Relaxed point defects in Mg5Te4S (I-4)

Each is one defect in a periodic cell, named by the atoms that it adds and removes. Nearby atoms may have rearranged, and its site needn't be the most stable one. Unless it was free, the lattice is the bulk crystal's, which may come from another functional.

Mg in place of one S atom (Mg26S4Te20, charge +1, atomic moments summing to 0.3 μB), relaxed in r2SCAN+rVV10:
50
Lattice="0 9.9171 0 -9.9171 0 0 -4.9585 4.9585 15.6824" pbc="T T T"
Te -4.053 2.065 0.04
Te -7.882 3.864 0.02
Mg -8.824 1.368 0.934
Mg -0.83 8.169 1.192
Mg -1.999 0.977 1.517
Mg -5.108 9.824 1.625
Mg -6.803 5.805 1.713
Mg -3.112 4.166 1.756
Te -8.927 7.053 3.026
Te -7.09 1.014 3.134
Te -10.808 2.916 3.061
S -4.968 4.961 3.146
Te -2.899 8.904 3.201
Mg -5.882 3.113 4.519
Mg -4.128 6.737 4.616
Mg -9.877 5.067 4.705
Mg -8.116 9.001 4.853
Mg -1.786 10.888 4.959
Te -3.962 2.062 6.247
Te -7.88 3.955 6.252
Te -2.036 5.994 6.259
Te -5.997 7.89 6.266
S -9.899 9.917 6.299
Mg -10.824 8.108 7.716
Mg -8.972 11.741 7.701
Mg -4.941 9.92 7.841
Mg -3.109 4.064 7.991
Mg -6.77 5.844 7.995
S -4.933 4.957 9.393
Te -8.876 7.007 9.377
Te -12.834 8.929 9.449
Te -6.961 10.924 9.44
Te -10.907 12.838 9.377
Mg -4.039 6.775 10.814
Mg -5.783 13.037 10.817
Mg -9.866 4.959 10.93
Mg -8.045 8.982 11.132
Mg -11.733 10.866 11.146
Te -11.893 5.966 12.505
S -9.883 9.916 12.507
Te -7.84 13.838 12.519
Te -5.946 7.818 12.586
Te -13.815 12.026 12.618
Mg -10.908 8.155 13.854
Mg -8.944 11.708 13.905
Mg -4.894 9.898 14.089
Mg -6.766 5.757 14.256
Mg -12.889 14.049 14.36
Te -6.942 10.926 15.658
Te -10.821 12.721 15.675

Mg in place of one S atom (Mg26S4Te20, charge -1, atomic moments summing to 0.3 μB), relaxed in r2SCAN+rVV10:
50
Lattice="0 9.9171 0 -9.9171 0 0 -4.9585 4.9585 15.6824" pbc="T T T"
Te -4.354 2.051 0.031
Te -7.945 4.121 0.003
Te -5.928 7.932 0.05
Mg -7.153 1.431 0.485
Mg -9.954 1.256 0.706
Mg -0.957 8.186 0.974
Mg -3.219 3.961 1.767
Mg -6.774 5.932 1.761
Mg -4.812 9.768 1.821
Te -0.984 2.813 3
Te -8.994 7.018 3.028
S -4.984 4.952 3.192
Te -2.724 8.783 3.211
Te -6.898 10.916 3.289
Mg -5.835 3.136 4.633
Mg -9.917 4.922 4.569
Mg -4.044 6.763 4.584
Mg -8.151 8.949 4.824
Mg -1.797 10.833 4.851
Te -3.91 2.026 6.307
Te -7.927 3.95 6.28
Te -2.013 5.914 6.275
Te -6.004 7.844 6.261
S -9.923 9.906 6.299
Mg -10.886 8.091 7.685
Mg -9.037 11.743 7.702
Mg -4.994 9.897 7.836
Mg -3.163 4.075 8.029
Mg -6.845 5.852 8.017
S -5.009 4.962 9.425
Te -8.969 7.015 9.397
Te -7.007 10.943 9.432
Te -10.966 12.854 9.407
Te -12.903 8.891 9.465
Mg -4.168 6.783 10.905
Mg -5.879 13.061 10.881
Mg -10.047 5.018 11.005
Mg -8.117 9.019 11.13
Mg -11.884 10.907 11.148
S -9.988 9.982 12.448
Te -8.004 13.836 12.5
Te -12.087 5.928 12.634
Te -6.147 7.76 12.619
Te -13.921 12.05 12.68
Mg -11.031 8.252 13.792
Mg -9.096 11.732 13.96
Mg -5.1 9.882 14.068
Mg -7.073 5.647 14.49
Mg -13.37 14.059 14.772
Te -7.149 10.795 15.681

Mg in place of one S atom (Mg26S4Te20, charge -3, atomic moments summing to 0.3 μB), relaxed in r2SCAN+rVV10:
50
Lattice="0 9.9171 0 -9.9171 0 0 -4.9585 4.9585 15.6824" pbc="T T T"
Te -7.938 3.863 0.082
Te -1.942 6.041 0.063
Te -4.195 2.189 0.208
Mg -8.73 1.103 0.832
Mg -0.356 8.454 0.811
Mg -1.774 1.042 1.069
Mg -5.179 9.902 1.627
Mg -6.842 5.85 1.694
Mg -3.204 4.245 1.783
Te -8.961 7.027 3.096
Te -2.941 8.96 3.107
Te -1.094 3.012 3.167
S -5.031 5.067 3.237
Te -7.08 1.1 3.307
Mg -5.852 3.176 4.595
Mg -4.118 6.931 4.553
Mg -9.929 5.029 4.694
Mg -8.153 9.004 4.832
Mg -1.887 10.863 4.826
Te -3.964 2.066 6.332
Te -7.898 4.003 6.322
Te -2.103 5.994 6.276
Te -6.031 7.905 6.318
S -9.979 9.926 6.262
Mg -9.002 11.736 7.637
Mg -10.867 8.1 7.66
Mg -4.978 9.926 7.885
Mg -3.153 4.09 8.041
Mg -6.76 5.865 8.061
Te -8.907 7.061 9.341
Te -10.945 12.784 9.337
Te -12.876 8.813 9.424
Te -7.01 10.975 9.422
S -4.957 4.955 9.482
Mg -9.894 4.952 10.856
Mg -4.095 6.735 11.028
Mg -5.801 13.034 10.977
Mg -11.712 10.731 11.096
Mg -8.051 9.024 11.151
Te -11.818 5.943 12.501
S -9.893 9.894 12.533
Te -13.745 11.825 12.522
Te -7.958 13.856 12.465
Te -6.085 7.822 12.612
Mg -8.874 11.694 13.944
Mg -10.906 8.129 13.965
Mg -5.835 5.227 14.09
Mg -4.962 9.85 14.144
Mg -13.065 13.987 14.389
Te -10.791 12.72 15.648

Mg in place of one S atom (Mg26S4Te20, charge -5, atomic moments summing to 0.2 μB), loosely relaxed in r2SCAN+rVV10:
50
Lattice="0 9.9171 0 -9.9171 0 0 -4.9585 4.9585 15.6824" pbc="T T T"
Te -7.863 3.956 0.088
Te -2.013 5.956 0.127
Te -4.21 2.171 0.253
Mg -8.72 1.144 0.55
Mg -0.361 8.417 0.625
Mg -1.66 1.102 0.921
Mg -5.195 9.906 1.644
Mg -6.815 5.905 1.734
Mg -3.282 4.208 1.851
Te -8.972 7.072 3.065
Te -2.945 8.947 3.067
Te -7.16 1.119 3.239
Te -1.154 3.006 3.216
S -5.072 5.067 3.322
Mg -5.906 3.127 4.617
Mg -9.937 5.056 4.63
Mg -4.139 6.977 4.576
Mg -8.18 9.044 4.821
Mg -1.905 10.812 4.823
Te -2.082 6.026 6.235
Te -7.955 4.016 6.297
Te -6.047 7.998 6.321
S -9.99 9.927 6.298
Te -3.996 11.897 6.321
Mg -10.898 8.104 7.712
Mg -8.975 11.736 7.674
Mg -3.188 4.091 7.929
Mg -6.719 5.876 7.976
Mg -4.971 9.919 8.043
Te -8.859 7.066 9.317
Te -10.986 12.784 9.298
S -4.945 4.958 9.355
Te -12.913 8.644 9.512
Te -6.962 11.153 9.493
Mg -9.839 4.921 10.811
Mg -11.696 10.635 11.012
Mg -8.016 9.121 11.075
Mg -5.599 13.409 11.324
Mg -4.25 6.278 11.418
Te -11.652 5.939 12.533
S -9.881 9.886 12.493
Te -13.656 11.697 12.501
Te -8.054 13.807 12.545
Te -6.149 7.949 12.616
Mg -5.774 5.259 13.939
Mg -10.852 8.151 13.972
Mg -8.905 11.633 13.983
Mg -4.97 9.867 14.203
Mg -13.07 13.92 14.259
Te -10.784 12.737 15.674

Mg in place of one Te atom (Mg26S5Te19, charge +4), loosely relaxed in r2SCAN+rVV10:
50
Lattice="0 9.9171 0 -9.9171 0 0 -4.9585 4.9585 15.6824" pbc="T T T"
Te -4.229 2.256 0.015
Te -2.291 5.865 0.031
Te -6.134 7.616 0.03
Mg -5.094 5.046 0.503
Mg -1.074 8.002 1.375
Mg -4.989 9.872 1.374
Mg -9.165 1.288 1.672
Mg -2.861 3.842 1.985
S -4.926 4.968 3.019
Te -9.043 6.962 3.043
Mg -6.305 7.203 2.973
Te -3.087 8.812 3.09
Te -6.961 10.704 3.13
Te -10.727 2.778 3.274
Mg -5.955 3.092 4.467
Mg -3.805 6.612 4.696
Mg -9.834 4.97 4.789
Mg -8.35 8.927 4.93
Mg -1.94 10.693 4.911
Te -6.043 7.734 6.047
Te -4.017 2.059 6.131
Te -7.838 3.93 6.282
S -10.053 9.861 6.344
Te -11.858 5.833 6.425
Mg -5.029 9.892 7.626
Mg -9.126 11.771 7.617
Mg -10.934 8.07 7.798
Mg -3.268 3.949 8.03
Mg -6.878 5.859 8.039
Te -6.97 11.067 9.228
S -5.032 4.986 9.408
Te -3.132 8.867 9.373
Te -11.062 12.69 9.382
Te -9.031 7.001 9.55
Mg -4.13 6.765 10.818
Mg -5.961 13.127 10.794
Mg -10.214 4.832 10.907
Mg -8.105 9.286 10.854
Mg -11.858 10.668 11.094
Te -6.238 7.823 12.481
S -9.9 9.933 12.475
Te -4.028 11.949 12.496
Te -8.007 4.124 12.553
Te -12.067 6.027 12.677
Mg -9.706 7.503 12.847
Mg -5.513 10.085 13.717
Mg -9.091 11.879 13.744
Mg -13.171 13.915 14.239
Mg -6.906 5.937 14.378
S -5.118 14.767 15.643

Mg in place of one Te atom (Mg26S5Te19, charge -2), relaxed in r2SCAN+rVV10:
50
Lattice="0 9.9171 0 -9.9171 0 0 -4.9585 4.9585 15.6824" pbc="T T T"
Te -5.926 7.875 0.005
Mg -7.1 3.439 0.715
Mg -9.492 1.967 1.03
Mg -0.975 7.929 1.365
Mg -5.02 9.975 1.542
Mg -3.217 4.123 1.698
Mg -6.591 5.869 1.901
Te -7.15 1.094 3.014
Te -8.885 7.086 3.134
Te -2.923 8.964 3.112
Te -1.138 2.932 3.182
S -4.711 5.123 3.392
Mg -5.912 3.213 4.363
Mg -9.892 4.986 4.611
Mg -3.902 6.948 4.73
Mg -8.081 9.098 4.839
Mg -1.841 10.832 4.89
Te -4.027 2.048 6.206
Te -7.861 3.971 6.233
Te -5.976 7.927 6.321
S -9.91 9.945 6.306
Te -11.822 6.005 6.38
Mg -8.982 11.782 7.674
Mg -10.745 8.134 7.783
Mg -3.154 4.04 7.939
Mg -4.911 9.952 7.886
Mg -6.771 5.841 8.003
Te -10.959 12.813 9.342
S -4.949 4.914 9.397
Te -6.953 10.996 9.412
Te -8.846 6.988 9.465
Te -12.806 8.909 9.482
Mg -4.037 6.714 10.847
Mg -5.763 13.037 10.95
Mg -9.933 4.897 10.973
Mg -7.936 9.04 11.136
Mg -11.758 10.892 11.222
S -9.763 10.033 12.392
Te -11.953 5.856 12.543
Te -5.931 7.792 12.551
Te -7.914 13.8 12.551
Te -13.911 11.777 12.687
Mg -11.258 8.479 13.616
Mg -8.9 11.645 14.061
Mg -6.972 5.856 14.26
Mg -13.118 13.899 14.289
Mg -14.117 9.149 14.417
Te -9.183 7.128 15.6
Te -6.775 10.692 15.607
S -5.172 14.708 15.603

Mg in place of one Te atom (Mg26S5Te19, charge -4), loosely relaxed in r2SCAN+rVV10:
50
Lattice="0 9.9171 0 -9.9171 0 0 -4.9585 4.9585 15.6824" pbc="T T T"
Mg -9.849 2.105 0.87
Mg -7.295 3.309 0.984
Mg -0.973 7.978 1.39
Mg -5 9.981 1.503
Mg -3.418 4.106 1.6
Mg -6.668 5.87 1.861
Te -7.048 1.125 3.055
Te -2.979 8.926 3.132
Te -1.343 2.926 3.18
Te -8.92 7.243 3.17
Mg -8.911 4.41 3.298
S -4.801 5.124 3.376
Mg -5.929 3.244 4.486
Mg -3.884 6.869 4.771
Mg -8.119 9.201 4.891
Mg -1.904 10.805 4.896
Te -8.022 4.023 6.157
Te -4.037 2.075 6.282
Te -11.759 5.931 6.292
Te -5.99 7.969 6.297
S -9.978 9.993 6.351
Mg -10.854 8.076 7.707
Mg -9.11 11.893 7.702
Mg -3.114 4.142 7.938
Mg -6.849 5.855 7.902
Mg -4.969 9.971 7.913
S -4.996 5.004 9.317
Te -8.907 6.999 9.431
Te -7.043 11.029 9.391
Te -12.841 8.928 9.471
Te -11.08 12.764 9.502
Mg -4.061 6.745 10.839
Mg -5.841 13.154 10.849
Mg -10.056 4.959 10.99
Mg -7.995 9.037 11.131
Mg -11.887 10.699 11.474
Te -5.947 7.836 12.51
S -9.758 9.983 12.508
Te -8.003 13.794 12.467
Te -11.954 6.078 12.616
Te -4.117 11.968 12.625
Mg -6.81 5.729 14.118
Mg -11.129 8.593 14.079
Mg -8.893 11.669 14.071
Mg -13.065 13.996 14.221
Mg -14.037 9.29 14.333
Te -8.875 6.938 15.516
S -5.09 14.686 15.58
Te -6.817 10.726 15.651
Te -10.92 12.823 15.661

Mg in place of one Te atom (Mg26S5Te19, charge +3, atomic moments summing to 0.2 μB), relaxed in r2SCAN+rVV10:
50
Lattice="0 9.9171 0 -9.9171 0 0 -4.9585 4.9585 15.6824" pbc="T T T"
Te -6.061 7.642 0.059
Mg -0.962 8.052 1.347
Mg -4.911 9.938 1.279
Mg -7.089 5.243 1.354
Mg -9.139 1.644 1.497
Mg -3.194 4.087 1.717
S -5.126 5.041 3.039
Te -8.882 6.884 3.008
Mg -6.069 7.674 3.046
Te -6.984 10.74 3.038
Te -1.078 2.874 3.074
Te -3.08 8.761 3.082
Mg -5.902 3.077 4.464
Mg -9.885 4.847 4.697
Mg -3.842 6.525 4.685
Mg -1.937 10.749 4.818
Mg -8.28 8.967 4.916
Te -5.998 7.778 6.057
Te -4 2.03 6.151
Te -7.871 3.823 6.205
S -10.045 9.877 6.244
Te -11.828 5.837 6.364
Mg -10.839 8.056 7.728
Mg -4.994 9.889 7.709
Mg -9.072 11.689 7.661
Mg -6.829 5.746 7.926
Mg -3.176 3.935 8.003
S -5.001 4.894 9.343
Te -3 8.861 9.34
Te -6.998 10.883 9.325
Te -8.887 6.944 9.362
Te -10.95 12.782 9.371
Mg -4.078 6.716 10.711
Mg -5.892 12.994 10.769
Mg -9.933 4.901 10.933
Mg -8.052 8.985 11.03
Mg -11.757 10.747 11.03
S -9.901 9.905 12.447
Te -12.032 5.895 12.548
Te -5.968 7.778 12.481
Te -13.821 11.931 12.499
Te -7.908 13.8 12.547
Mg -10.62 7.937 13.607
Mg -5.223 9.989 13.814
Mg -9.008 11.674 13.919
Mg -6.823 5.81 14.207
Mg -13.092 13.907 14.287
Te -8.944 7.09 15.594
Te -6.991 10.868 15.68
S -5.015 14.84 15.656

Mg in place of one Te atom (Mg26S5Te19, charge -1, atomic moments summing to 0.3 μB), loosely relaxed in r2SCAN+rVV10:
50
Lattice="0 9.9171 0 -9.9171 0 0 -4.9585 4.9585 15.6824" pbc="T T T"
Mg -7.146 3.445 0.811
Mg -9.553 1.916 1
Mg -0.974 7.949 1.378
Mg -4.988 9.999 1.539
Mg -3.194 4.13 1.723
Mg -6.568 5.956 1.838
Te -7.133 1.209 2.937
Te -8.859 7.099 3.103
Te -2.92 8.983 3.113
Te -1.102 2.954 3.168
S -4.758 5.116 3.352
Mg -5.872 3.226 4.464
Mg -9.878 5.019 4.623
Mg -3.931 6.945 4.7
Mg -8.091 9.149 4.79
Mg -1.833 10.86 4.886
Te -4.007 2.05 6.231
Te -7.87 3.986 6.256
Te -6.003 7.946 6.278
S -9.895 9.973 6.282
Te -11.842 6.012 6.35
Mg -10.737 8.142 7.736
Mg -8.988 11.794 7.693
Mg -4.935 9.941 7.876
Mg -3.142 4.061 7.953
Mg -6.766 5.859 8.012
S -4.954 4.892 9.417
Te -12.808 8.896 9.441
Te -6.973 10.964 9.429
Te -10.964 12.827 9.372
Te -8.859 7.002 9.453
Mg -4.054 6.73 10.811
Mg -5.735 12.963 10.948
Mg -9.921 4.923 10.969
Mg -7.985 9.027 11.159
Mg -11.755 10.857 11.176
Te -11.985 5.869 12.547
Te -5.93 7.806 12.544
S -9.842 9.967 12.458
Te -7.894 13.775 12.517
Te -13.878 11.671 12.741
Mg -11.076 8.278 13.751
Mg -8.914 11.648 14.028
Mg -6.933 5.817 14.204
Mg -13.1 13.851 14.275
Mg -14.342 9.183 14.561
Te -9.084 7.117 15.598
Te -6.816 10.728 15.623
S -5.15 14.678 15.566
Te -10.844 12.884 15.659

Mg in place of one Te atom (Mg26S5Te19, charge -3, atomic moments summing to 0.2 μB), relaxed in r2SCAN+rVV10:
50
Lattice="0 9.9171 0 -9.9171 0 0 -4.9585 4.9585 15.6824" pbc="T T T"
Mg -9.911 2.057 0.938
Mg -7.423 3.363 0.967
Mg -0.995 8.008 1.378
Mg -5.009 10.014 1.515
Mg -3.238 4.112 1.686
Mg -6.724 5.937 1.861
Te -7.082 1.143 3.036
Te -2.993 8.942 3.123
Te -8.944 7.268 3.16
Te -1.297 2.901 3.282
Mg -8.928 4.459 3.337
S -4.817 5.1 3.292
Mg -5.857 3.199 4.479
Mg -3.891 6.841 4.715
Mg -8.092 9.196 4.89
Mg -1.909 10.757 4.946
Te -7.958 4.024 6.117
Te -4.03 2.046 6.31
Te -11.77 5.928 6.253
Te -5.973 7.936 6.28
S -9.948 9.974 6.355
Mg -9.058 11.888 7.649
Mg -10.83 8.045 7.687
Mg -3.131 4.164 7.915
Mg -6.826 5.843 7.918
Mg -4.987 9.938 7.918
S -4.988 4.966 9.358
Te -8.89 7 9.426
Te -12.82 8.917 9.444
Te -7.052 11.01 9.406
Te -11.01 12.858 9.415
Mg -4.062 6.753 10.821
Mg -5.777 13.058 10.879
Mg -10 4.984 11.005
Mg -8.05 9.04 11.145
Mg -11.788 10.847 11.233
Te -5.944 7.875 12.497
S -9.865 9.968 12.509
Te -7.94 13.803 12.489
Te -11.976 6.034 12.613
Te -4.02 11.828 12.656
Mg -8.929 11.679 14.032
Mg -6.852 5.817 14.136
Mg -11.163 8.492 14.09
Mg -13.078 13.945 14.242
Mg -14.246 9.283 14.52
S -5.126 14.692 15.549
Te -8.905 7.032 15.573
Te -6.845 10.769 15.636
Te -10.897 12.845 15.667

Mg in place of one Te atom (Mg26S5Te19, charge -5, atomic moments summing to 0.2 μB), relaxed in r2SCAN+rVV10:
50
Lattice="0 9.9171 0 -9.9171 0 0 -4.9585 4.9585 15.6824" pbc="T T T"
Mg -0.663 2.425 0.608
Mg -7.69 2.939 1.047
Mg -0.881 8.031 1.334
Mg -3.631 4.326 1.407
Mg -4.902 9.968 1.452
Mg -6.618 5.569 1.583
Te -6.89 1.061 3.111
Te -8.828 7.239 3.076
Te -2.891 8.928 3.112
Te -1.451 3.139 3.227
Mg -8.917 4.461 3.325
S -4.887 5.159 3.386
Mg -5.873 3.232 4.511
Mg -3.9 6.892 4.732
Mg -1.868 10.886 4.823
Mg -8.116 9.161 4.857
Te -7.993 4.022 6.149
Te -3.998 2.058 6.305
Te -11.778 6.016 6.306
Te -5.971 8.001 6.301
S -9.962 10.023 6.299
Mg -10.866 8.158 7.728
Mg -9.149 11.924 7.704
Mg -3.051 4.143 7.937
Mg -6.849 5.889 7.883
Mg -4.944 9.975 7.957
S -4.993 5.004 9.264
Te -8.915 7.009 9.411
Te -7.08 10.981 9.379
Te -12.819 8.988 9.546
Te -11.092 12.753 9.486
Mg -3.968 6.7 10.789
Mg -5.889 13.145 10.752
Mg -10.12 4.954 10.936
Mg -8.019 8.997 11.173
Mg -12.145 10.196 12.117
Te -5.893 7.777 12.443
Te -8.069 13.705 12.397
Te -11.866 6.199 12.637
S -9.731 9.876 12.638
Te -4.122 12.199 12.565
Mg -6.687 5.545 13.924
Mg -8.903 11.6 14.164
Mg -13.022 14.153 14.232
Mg -13.974 9.206 14.362
Mg -10.838 8.666 14.601
Te -8.546 6.863 15.535
Te -6.672 10.763 15.599
Te -10.946 12.857 15.639
S -5.047 14.817 15.603

One interstitial Mg atom (Mg51S10Te40, charge +2), relaxed in r2SCAN+rVV10:
101
Lattice="-9.9171 9.9171 6.273 4.9585 14.8756 3.1365 -9.9171 0 -12.5459" pbc="T T T"
Mg -9.007 1.799 -11.111
Te -10.918 2.923 -9.437
Te -8.901 7.004 -9.422
Te -6.997 10.919 -9.408
Mg -5.881 3.123 -8.016
Mg -13.976 6.79 -8.014
Mg -5.861 13.036 -8.005
Mg -9.914 4.959 -7.85
Mg -8.075 9.009 -7.688
Mg -11.723 10.817 -7.679
Te -7.871 3.948 -6.275
Te -11.96 5.971 -6.286
Te -15.885 7.873 -6.296
Te -5.954 7.86 -6.26
S -19.828 9.913 -6.269
S -9.898 9.906 -6.284
Te -13.854 11.944 -6.285
Te -3.959 11.96 -6.274
Te -7.865 13.873 -6.274
Te -11.942 15.877 -6.259
Mg -10.824 8.09 -4.891
Mg -9.003 11.741 -4.907
Mg -10.832 18.017 -4.888
Mg -14.886 9.91 -4.711
Mg -4.975 9.935 -4.703
Mg -14.878 19.823 -4.702
Mg -13.06 13.967 -4.573
Mg -6.764 15.783 -4.582
Mg -3.299 4.005 -4.55
Mg -6.826 5.855 -4.543
Mg -3.133 13.967 -4.543
Mg -16.7 15.78 -4.519
Te -8.932 6.997 -3.155
Te -10.951 12.778 -3.179
Te -8.874 16.967 -3.183
S -5.004 4.967 -3.117
Te -12.833 8.903 -3.147
Te -2.939 8.918 -3.096
Te -16.915 10.91 -3.116
Te -7.03 10.93 -3.115
Te -1.023 12.822 -3.138
S -14.865 14.862 -3.135
S -4.963 14.885 -3.144
Te -12.821 18.814 -3.116
Mg -5.779 13.006 -1.806
Mg -9.918 14.877 -1.801
Mg -14.062 16.748 -1.795
Mg -5.899 3.127 -1.716
Mg -4.097 6.791 -1.716
Mg -4.035 16.704 -1.749
Mg -0.021 14.865 -1.567
Mg -8.095 8.98 -1.419
Mg -11.754 10.78 -1.419
Mg -1.844 10.845 -1.383
Mg -8.087 18.972 -1.423
Mg -11.762 20.769 -1.419
Mg -1.877 0.81 -1.331
Te -2.092 6.005 0.043
Te -5.983 7.878 0.003
S -9.939 9.86 -0.015
S -0.014 9.929 0.009
Te -13.873 11.94 -0.031
Te -3.977 11.981 0.014
Te -7.907 13.844 0.008
Te 2.056 13.878 -0.016
Te -11.934 15.899 0.01
Te -2.049 15.886 0.007
Te -5.967 17.801 -0.043
S -9.918 19.87 -0.023
Mg -10.829 8.029 1.401
Mg -0.902 8.116 1.442
Mg -8.98 11.573 1.415
Mg 0.914 11.756 1.412
Mg -10.872 18.17 1.421
Mg -9.029 21.694 1.398
Mg -4.955 9.906 1.576
Mg -9.919 14.872 1.57
Mg -4.951 19.832 1.567
Mg -6.795 5.864 1.739
Mg -3.086 13.972 1.742
Mg -6.621 15.821 1.718
Mg -3.142 4.052 1.755
S -4.969 4.964 3.134
Te -0.987 12.829 3.132
Te -10.948 12.859 3.133
Te -8.892 16.887 3.131
Te 1.012 16.944 3.113
Te -7.036 20.801 3.122
Te -2.917 8.921 3.154
Te -6.998 10.921 3.171
S -4.915 14.866 3.155
Te -2.926 18.832 3.158
Mg -5.822 13.038 4.55
Mg -4.023 16.705 4.56
Mg 0.013 14.879 4.694
Mg -8.098 8.987 4.875
Mg -9.916 14.873 4.94
Mg -8.053 19.008 4.953
Te -7.82 13.826 6.315
Te -5.97 17.765 6.259
Te -3.961 21.866 6.268
